Relaxed structures: P4/mmm NbIr(100) on C2/m Hf2Te(001)

8 cells of NbIr(100) on 3 of Hf2Te(001), with [01-1] along [1-30]; the film is strained by −1.8% and −1.8% in the plane and +1.8% along its normal. The learned potential PET-MAD placed the film on the substrate, for up to three pairs of terminations. DFT then relaxed up to 6 Å on each side of the interface, with the rest of the substrate held and the rest of the film rigid, and the same atoms of each slab alone.

The interface (48 Hf, 40 Ir, 40 Nb and 24 Te atoms), relaxed in r2SCAN+rVV10:
152
Lattice="-5.6021 -7.5784 0 5.6021 -7.5784 0 0 0 46.08" pbc="T T F"
Te 0 -13.094 6.759
Te -1.867 -5.516 6.759
Te 1.868 -5.516 6.759
Hf -1.869 -10.977 7.155
Hf 1.865 -10.977 7.155
Hf -0.002 -3.398 7.155
Te -3.733 -8.817 7.441
Te 0.001 -8.817 7.441
Te 3.736 -8.817 7.441
Hf -3.735 -6.247 8.973
Hf 0 -6.247 8.973
Hf 3.735 -6.247 8.973
Hf -0.001 -11.352 9.417
Hf -1.868 -3.774 9.417
Hf 1.866 -3.774 9.417
Hf -1.867 -8.895 9.772
Hf 1.868 -8.895 9.772
Hf 0 -1.317 9.772
Hf 0 -13.929 11.33
Hf -1.867 -6.351 11.33
Hf 1.867 -6.351 11.33
Hf -1.867 -11.478 11.731
Hf 1.867 -11.478 11.731
Hf 0 -3.9 11.731
Hf -3.735 -9.036 12.137
Hf 0 -9.036 12.137
Hf 3.735 -9.036 12.137
Te -3.735 -6.419 13.591
Te 0 -6.419 13.591
Te 3.735 -6.419 13.591
Hf 0 -11.891 14.304
Te -1.867 -9.675 14.279
Te 1.867 -9.675 14.279
Hf -1.867 -4.313 14.304
Hf 1.867 -4.313 14.304
Te 0 -2.097 14.279
Hf -1.867 -10.993 16.85
Hf 1.867 -10.993 16.85
Hf 0 -3.414 16.85
Te 0 -13.209 16.875
Te -1.867 -5.63 16.875
Te 1.867 -5.63 16.875
Te -3.735 -8.887 17.562
Te 0 -8.887 17.562
Te 3.735 -8.887 17.562
Hf -3.735 -6.27 19.016
Hf 0 -6.27 19.016
Hf 3.735 -6.27 19.016
Hf 0 -11.406 19.423
Hf -1.867 -3.828 19.423
Hf 1.867 -3.828 19.423
Hf -1.867 -8.955 19.824
Hf 1.867 -8.955 19.824
Hf 0 -1.376 19.824
Hf 0 -13.881 21.356
Hf -1.857 -6.288 21.422
Hf 1.856 -6.287 21.422
Hf -1.859 -11.429 21.797
Hf 1.859 -11.429 21.798
Hf -0.001 -3.897 21.859
Hf -3.785 -8.978 22.119
Hf 3.784 -8.978 22.119
Hf 0 -8.887 22.055
Te -3.811 -6.404 23.602
Te 3.81 -6.403 23.602
Te -0.001 -6.194 23.902
Te -1.816 -9.414 24.082
Te 1.815 -9.412 24.083
Te -0.001 -2.204 24.267
Hf 0 -11.79 24.541
Hf -2.187 -4.264 24.678
Hf 2.184 -4.264 24.678
Ir -4.156 -5.925 26.307
Ir 4.153 -5.923 26.306
Ir -1.349 -6.235 26.418
Ir 1.346 -6.233 26.418
Ir -1.454 -10.356 26.475
Ir 1.453 -10.359 26.474
Ir -1.348 -2.479 26.557
Ir 1.346 -2.478 26.557
Nb -2.772 -8.125 27.546
Nb 2.768 -8.125 27.547
Nb -0.005 -0.308 27.517
Nb 0.001 -8.335 27.613
Nb -0.002 -4.402 27.844
Nb -2.64 -4.418 27.92
Nb 2.636 -4.414 27.919
Nb -0.002 -11.997 27.953
Ir -4.188 -6.379 29.231
Ir 4.183 -6.375 29.231
Ir -1.413 -10.008 29.274
Ir 1.409 -10.011 29.275
Ir -1.389 -6.41 29.252
Ir 1.386 -6.407 29.252
Ir -1.403 -2.379 29.285
Ir 1.398 -2.376 29.285
Nb -2.778 -4.385 30.736
Nb -0.002 -4.378 30.711
Nb 2.774 -4.383 30.736
Nb -0.005 -0.592 30.74
Nb -0.002 -11.961 30.758
Nb -2.795 -8.181 30.752
Nb 0.001 -8.198 30.762
Nb 2.791 -8.181 30.75
Ir -1.403 -10.072 32.187
Ir 1.398 -10.072 32.187
Ir -4.204 -6.282 32.187
Ir -1.403 -6.282 32.187
Ir 1.398 -6.282 32.187
Ir 4.199 -6.282 32.187
Ir -1.403 -2.493 32.187
Ir 1.398 -2.493 32.187
Nb -0.002 -11.966 33.639
Nb -2.803 -8.177 33.639
Nb -0.002 -8.177 33.639
Nb 2.799 -8.177 33.639
Nb -2.803 -4.388 33.639
Nb -0.002 -4.388 33.639
Nb 2.799 -4.388 33.639
Nb -0.002 -0.599 33.639
Ir -1.403 -10.072 35.084
Ir 1.398 -10.072 35.084
Ir -4.204 -6.283 35.084
Ir -1.403 -6.283 35.084
Ir 1.398 -6.283 35.084
Ir 4.199 -6.283 35.084
Ir -1.403 -2.493 35.084
Ir 1.398 -2.493 35.084
Nb -0.002 -11.965 36.541
Nb -2.804 -8.176 36.541
Nb -0.002 -8.176 36.541
Nb 2.799 -8.176 36.541
Nb -2.804 -4.387 36.541
Nb -0.002 -4.387 36.541
Nb 2.799 -4.387 36.541
Nb -0.002 -0.598 36.541
Ir -1.402 -10.072 38.054
Ir 1.399 -10.072 38.054
Ir -4.203 -6.282 38.054
Ir -1.402 -6.282 38.054
Ir 1.399 -6.282 38.054
Ir 4.2 -6.283 38.054
Ir -1.402 -2.493 38.054
Ir 1.399 -2.493 38.054
Nb -0.001 -11.963 39.347
Nb -2.802 -8.173 39.347
Nb -0.001 -8.173 39.347
Nb 2.8 -8.173 39.347
Nb -2.802 -4.384 39.347
Nb -0.001 -4.384 39.347
Nb 2.8 -4.384 39.347
Nb -0.001 -0.595 39.347

The strained slab of P4/mmm NbIr(100) alone (40 Ir and 40 Nb atoms), relaxed in r2SCAN+rVV10:
80
Lattice="-5.6021 -7.5784 0 5.6021 -7.5784 0 0 0 25.92" pbc="T T F"
Ir -1.405 -10.064 6.554
Ir 1.396 -10.064 6.554
Ir -4.206 -6.275 6.554
Ir -1.405 -6.275 6.554
Ir 1.396 -6.275 6.554
Ir 4.197 -6.275 6.554
Ir -1.405 -2.486 6.554
Ir 1.396 -2.486 6.554
Nb -0.004 -11.959 7.727
Nb -2.805 -8.17 7.727
Nb -0.004 -8.169 7.727
Nb 2.797 -8.17 7.727
Nb -2.805 -4.38 7.727
Nb -0.004 -4.38 7.727
Nb 2.797 -4.38 7.727
Nb -0.004 -0.591 7.727
Ir -1.405 -10.064 9.311
Ir 1.396 -10.064 9.311
Ir -4.206 -6.275 9.311
Ir -1.405 -6.275 9.311
Ir 1.396 -6.275 9.311
Ir 4.197 -6.275 9.311
Ir -1.405 -2.486 9.311
Ir 1.396 -2.486 9.311
Nb -0.004 -11.959 10.746
Nb -2.806 -8.17 10.746
Nb -0.004 -8.17 10.746
Nb 2.796 -8.17 10.746
Nb -2.805 -4.38 10.746
Nb -0.005 -4.38 10.746
Nb 2.796 -4.38 10.746
Nb -0.004 -0.591 10.746
Ir -1.405 -10.064 12.207
Ir 1.396 -10.064 12.207
Ir -4.206 -6.275 12.207
Ir -1.405 -6.275 12.207
Ir 1.396 -6.275 12.207
Ir 4.197 -6.275 12.207
Ir -1.405 -2.486 12.207
Ir 1.396 -2.486 12.207
Nb -0.005 -11.959 13.659
Nb -2.805 -8.17 13.659
Nb -0.004 -8.17 13.659
Nb 2.797 -8.17 13.659
Nb -2.806 -4.381 13.659
Nb -0.005 -4.38 13.659
Nb 2.797 -4.38 13.659
Nb -0.005 -0.591 13.659
Ir -1.405 -10.065 15.103
Ir 1.396 -10.065 15.103
Ir -4.206 -6.275 15.103
Ir -1.405 -6.275 15.103
Ir 1.396 -6.275 15.103
Ir 4.197 -6.275 15.103
Ir -1.405 -2.486 15.103
Ir 1.396 -2.486 15.103
Nb -0.005 -11.958 16.56
Nb -2.806 -8.169 16.56
Nb -0.005 -8.169 16.56
Nb 2.796 -8.169 16.56
Nb -2.806 -4.38 16.56
Nb -0.005 -4.38 16.56
Nb 2.796 -4.38 16.56
Nb -0.005 -0.591 16.56
Ir -1.405 -10.065 18.074
Ir 1.396 -10.065 18.074
Ir -4.206 -6.275 18.074
Ir -1.405 -6.275 18.074
Ir 1.396 -6.275 18.074
Ir 4.197 -6.275 18.074
Ir -1.405 -2.486 18.074
Ir 1.396 -2.486 18.074
Nb -0.003 -11.955 19.366
Nb -2.804 -8.166 19.366
Nb -0.003 -8.166 19.366
Nb 2.798 -8.166 19.366
Nb -2.804 -4.377 19.366
Nb -0.003 -4.377 19.366
Nb 2.798 -4.377 19.366
Nb -0.003 -0.588 19.366

The interface (48 Hf, 40 Ir, 40 Nb and 24 Te atoms), relaxed in r2SCAN+rVV10:
152
Lattice="-5.6021 -7.5784 0 5.6021 -7.5784 0 0 0 46.08" pbc="T T F"
Te 0 -13.094 6.664
Te -1.867 -5.516 6.664
Te 1.868 -5.516 6.664
Hf -1.869 -10.977 7.06
Hf 1.865 -10.977 7.06
Hf -0.002 -3.398 7.06
Te -3.733 -8.817 7.346
Te 0.001 -8.817 7.346
Te 3.736 -8.817 7.346
Hf -3.735 -6.247 8.879
Hf 0 -6.247 8.879
Hf 3.735 -6.247 8.879
Hf -0.001 -11.352 9.323
Hf -1.868 -3.774 9.323
Hf 1.866 -3.774 9.323
Hf -1.867 -8.895 9.677
Hf 1.868 -8.895 9.677
Hf 0 -1.317 9.677
Hf 0 -13.929 11.235
Hf -1.867 -6.351 11.235
Hf 1.867 -6.351 11.235
Hf -1.867 -11.478 11.637
Hf 1.867 -11.478 11.637
Hf 0 -3.9 11.637
Hf -3.735 -9.036 12.043
Hf 0 -9.036 12.043
Hf 3.735 -9.036 12.043
Te -3.735 -6.419 13.497
Te 0 -6.419 13.497
Te 3.735 -6.419 13.497
Hf 0 -11.891 14.209
Te -1.867 -9.675 14.184
Te 1.867 -9.675 14.184
Hf -1.867 -4.313 14.209
Hf 1.867 -4.313 14.209
Te 0 -2.097 14.184
Te 0 -13.209 16.78
Hf -1.867 -10.993 16.755
Hf 1.867 -10.993 16.755
Te -1.867 -5.63 16.78
Te 1.867 -5.63 16.78
Hf 0 -3.414 16.755
Te -3.735 -8.887 17.468
Te 0 -8.887 17.468
Te 3.735 -8.887 17.468
Hf -3.735 -6.27 18.922
Hf 0 -6.27 18.922
Hf 3.735 -6.27 18.922
Hf 0 -11.406 19.328
Hf -1.867 -3.828 19.328
Hf 1.867 -3.828 19.328
Hf -1.867 -8.955 19.729
Hf 1.867 -8.955 19.729
Hf 0 -1.376 19.729
Hf 0.004 -13.851 21.3
Hf -1.867 -6.256 21.347
Hf 1.864 -6.272 21.3
Hf -1.867 -11.417 21.679
Hf 1.879 -11.39 21.67
Hf -0.012 -3.812 21.67
Hf -3.806 -8.887 22.006
Hf 0.071 -8.887 22.006
Hf 3.735 -8.936 22.031
Te 3.735 -6.377 23.526
Te -3.791 -6.231 23.634
Te 0.058 -6.231 23.634
Te -1.867 -9.558 23.949
Te 1.917 -9.769 24.124
Te -0.049 -2.191 24.124
Hf -0.169 -11.834 24.547
Hf 2.037 -4.256 24.547
Hf -1.866 -4.474 25.372
Nb -1.867 -7.311 25.663
Nb 3.736 -5.997 26.318
Nb 3.736 -9.361 26.467
Nb -4.307 -6.035 26.479
Nb 0.575 -6.035 26.479
Nb -1.866 -10.099 26.612
Nb 0.939 -9.769 26.699
Nb 0.93 -2.19 26.699
Ir 2.38 -11.6 27.807
Ir -0.51 -4.021 27.807
Ir -0.42 -11.938 27.862
Ir -3.234 -7.961 27.915
Ir -0.498 -7.961 27.915
Ir 2.309 -7.588 27.91
Ir 5.163 -7.587 27.91
Ir 2.29 -4.359 27.862
Nb -1.866 -5.967 29.207
Nb 3.736 -9.665 29.278
Nb -1.866 -9.871 29.392
Nb 0.957 -9.775 29.445
Nb 0.913 -2.197 29.445
Nb 1.109 -13.548 29.479
Nb 0.761 -5.97 29.479
Nb 3.736 -5.975 29.561
Ir 2.372 -11.653 30.837
Ir -3.24 -7.873 30.85
Ir -0.491 -7.873 30.85
Ir -0.502 -4.074 30.837
Ir -0.447 -11.677 30.861
Ir 2.33 -7.87 30.863
Ir 5.143 -7.87 30.863
Ir 2.317 -4.099 30.861
Nb 0.935 -13.559 32.282
Nb -1.866 -9.77 32.282
Nb 0.935 -9.77 32.282
Nb 3.736 -9.77 32.282
Nb -1.866 -5.981 32.282
Nb 0.935 -5.981 32.282
Nb 3.736 -5.981 32.282
Nb 0.935 -2.191 32.282
Ir -0.465 -11.664 33.735
Ir 2.336 -11.664 33.735
Ir -3.266 -7.875 33.735
Ir -0.465 -7.875 33.735
Ir 2.336 -7.875 33.735
Ir 5.137 -7.875 33.735
Ir -0.465 -4.086 33.735
Ir 2.336 -4.086 33.735
Nb 0.933 -13.557 35.187
Nb -1.868 -9.768 35.187
Nb 0.933 -9.768 35.187
Nb 3.734 -9.768 35.187
Nb -1.868 -5.979 35.187
Nb 0.933 -5.979 35.187
Nb 3.734 -5.979 35.187
Nb 0.933 -2.189 35.187
Ir -0.466 -11.665 36.641
Ir 2.336 -11.665 36.641
Ir -3.266 -7.875 36.641
Ir -0.466 -7.875 36.641
Ir 2.336 -7.875 36.641
Ir 5.137 -7.875 36.641
Ir -0.466 -4.086 36.641
Ir 2.336 -4.086 36.641
Nb 0.936 -13.554 38.196
Nb -1.865 -9.764 38.196
Nb 0.936 -9.764 38.196
Nb 3.737 -9.765 38.196
Nb -1.865 -5.975 38.196
Nb 0.936 -5.975 38.196
Nb 3.737 -5.975 38.196
Nb 0.936 -2.186 38.196
Ir -0.463 -11.662 39.387
Ir 2.338 -11.662 39.387
Ir -3.264 -7.873 39.387
Ir -0.463 -7.873 39.387
Ir 2.338 -7.873 39.387
Ir 5.139 -7.873 39.387
Ir -0.463 -4.084 39.387
Ir 2.338 -4.084 39.387

The strained slab of P4/mmm NbIr(100) alone (40 Ir and 40 Nb atoms), relaxed in r2SCAN+rVV10:
80
Lattice="-5.6021 -7.5784 0 5.6021 -7.5784 0 0 0 25.92" pbc="T T F"
Nb 0.943 -13.537 6.641
Nb -1.858 -9.748 6.641
Nb 0.943 -9.748 6.641
Nb 3.744 -9.748 6.641
Nb -1.858 -5.959 6.641
Nb 0.943 -5.959 6.641
Nb 3.744 -5.959 6.641
Nb 0.943 -2.17 6.641
Ir -0.458 -11.643 7.914
Ir 2.343 -11.643 7.914
Ir -3.259 -7.854 7.914
Ir -0.458 -7.854 7.914
Ir 2.343 -7.854 7.914
Ir 5.144 -7.854 7.914
Ir -0.458 -4.065 7.914
Ir 2.343 -4.065 7.914
Nb 0.943 -13.538 9.389
Nb -1.858 -9.749 9.389
Nb 0.943 -9.749 9.389
Nb 3.744 -9.749 9.389
Nb -1.858 -5.959 9.389
Nb 0.943 -5.959 9.389
Nb 3.744 -5.959 9.389
Nb 0.943 -2.17 9.389
Ir -0.458 -11.643 10.844
Ir 2.343 -11.643 10.844
Ir -3.259 -7.854 10.844
Ir -0.458 -7.854 10.844
Ir 2.343 -7.854 10.844
Ir 5.144 -7.854 10.844
Ir -0.458 -4.065 10.844
Ir 2.343 -4.065 10.844
Nb 0.942 -13.538 12.262
Nb -1.859 -9.749 12.262
Nb 0.942 -9.749 12.262
Nb 3.743 -9.749 12.262
Nb -1.859 -5.959 12.262
Nb 0.942 -5.959 12.262
Nb 3.743 -5.959 12.262
Nb 0.942 -2.17 12.262
Ir -0.458 -11.643 13.715
Ir 2.343 -11.643 13.715
Ir -3.259 -7.854 13.715
Ir -0.458 -7.854 13.715
Ir 2.343 -7.854 13.715
Ir 5.144 -7.854 13.715
Ir -0.458 -4.065 13.715
Ir 2.343 -4.065 13.715
Nb 0.941 -13.536 15.167
Nb -1.86 -9.747 15.167
Nb 0.941 -9.747 15.167
Nb 3.741 -9.747 15.167
Nb -1.861 -5.957 15.167
Nb 0.941 -5.958 15.167
Nb 3.741 -5.958 15.167
Nb 0.941 -2.168 15.167
Ir -0.458 -11.643 16.621
Ir 2.343 -11.643 16.621
Ir -3.259 -7.854 16.621
Ir -0.458 -7.854 16.621
Ir 2.343 -7.854 16.621
Ir 5.144 -7.854 16.621
Ir -0.458 -4.065 16.621
Ir 2.343 -4.065 16.621
Nb 0.944 -13.533 18.176
Nb -1.857 -9.743 18.176
Nb 0.944 -9.743 18.176
Nb 3.745 -9.743 18.176
Nb -1.857 -5.954 18.176
Nb 0.944 -5.954 18.176
Nb 3.745 -5.954 18.176
Nb 0.944 -2.165 18.176
Ir -0.456 -11.641 19.367
Ir 2.345 -11.641 19.367
Ir -3.257 -7.852 19.367
Ir -0.456 -7.852 19.367
Ir 2.345 -7.852 19.367
Ir 5.146 -7.852 19.367
Ir -0.456 -4.063 19.367
Ir 2.345 -4.063 19.367
